CdAgRhH6 (F-43m)

This crystal was modelled from CaAgRhH6 (F-43m; itself a constructed crystal) by replacing Ca by Cd.

Method
Structure relaxed by r2SCAN in our DFT code. Also run on that structure: the hybrid HSE06 (our DFT code) and PBEsol+SOC (VASP). Relaxed separately: PBEsol (our DFT code).

Computing times, on virtual CPUs of a shared Intel Xeon server
Method | k-points | One run
r2SCAN (our DFT code) | 7×7×7 | 30 s on 1 CPU
PBEsol (our DFT code) | 7×7×7 | 49 s on 1 CPU
PBEsol+SOC (VASP) | 7×7×7 | not given
MS2 (GPAW) | 7×7×7 | not given
LMBJ (VASP) | 7×7×7 | not given
sX-LDA (VASP) | 4×4×4 | not given
HSE06 (our DFT code) | 4×4×4 | 90 s on 1 CPU
RPA@r2SCAN (VASP) | n/a | not given
HSE06+BSE (VASP) | 7×7×7 | not given
One run is the wall time to compute the 9-atom cell from scratch, at fixed geometry with those k-points, plus any analysis of its bands, orbitals and charges, which differs between methods. The time of a method with +BSE in its name includes its semilocal bands and screening, but not the run whose gap it borrows. The RPA's time for a cell covers about twenty starts of its program, on the primitive cell and several k-meshes, which count as one run.

A machine-learned potential finds that this structure, once disturbed, distorts and gains at least 41 meV per atom.

Structure
The crystal is cubic (F-43m). Its primitive cell in extended XYZ format, in Å:
9
Lattice="0 3.4371 3.4371 3.4371 0 3.4371 3.4371 3.4371 0" pbc="T T T"
H 3.508 5.156 5.156
H 5.156 5.156 6.803
H 6.803 5.156 5.156
H 5.156 5.156 3.508
H 5.156 3.508 5.156
H 5.156 6.803 5.156
Cd 0 0 0
Rh 5.156 5.156 5.156
Ag 3.437 3.437 3.437

Properties
Band gap (eV): r2SCAN gives 2.34, HSE06 gives 3.00, PBEsol gives 1.75, PBEsol+SOC gives 1.86
Formation energy (eV/atom): r2SCAN gives 0.038, PBEsol gives 0.020
Volume per atom (Å³): r2SCAN gives 9.02, PBEsol gives 8.67
Mean static permittivity: r2SCAN gives 33.6, PBEsol gives 30.4
Bulk modulus (GPa): PBEsol gives 83
Harmonic-mean electron mass (m_e): r2SCAN gives 0.599, PBEsol gives 0.570
Harmonic-mean hole mass (m_e): r2SCAN gives 0.82, PBEsol gives 0.76
Long-wavelength refractive index: r2SCAN gives 2.46, PBEsol gives 2.68

In r2SCAN the gap is indirect; the valence edge is mainly H s and Ag d. LMBJ in the program VASP disagrees on the harmonic-mean hole mass, giving 1.11 m_e. Excitons were added by the Bethe-Salpeter equation (HSE06+BSE, in VASP), on r2SCAN bands moved rigidly to the gap of HSE06. In tests, such excitons' binding energies lay 10 to 90% above those of published calculations. The ions are held still. In a polar crystal their screening weakens the real binding, at times severalfold if it is well under 1 eV. The equation's k-mesh and limited bands can put its refractive index 5% off, or 10% near the absorption edge. HSE06's gap is often 1 to 3 eV too narrow in a wide-gap crystal, and about 1 eV in a thin film, which puts the excitons too low by as much, and an index up to 15% too high. In HSE06+BSE, the lowest direct exciton's binding energy is 0.33 eV, the lowest bright exciton's energy is 3.63 eV and the mean refractive index at 589 nm is 2.70. The binding energy counts from the smallest direct gap, and that exciton is bright.

Stability
At 0 K, r2SCAN finds it unstable, with imaginary vibration at the zone centre (down to 414i cm⁻¹). In r2SCAN it is unstable against its elements. The RPA's numerical error is about 5 meV per atom in a crystal with a clear gap and 15 in one without, or at times three times that, so it doesn't resolve smaller differences. In RPA@r2SCAN (VASP), at the r2SCAN geometry, this crystal's formation energy from the elements is 0.119 eV/atom.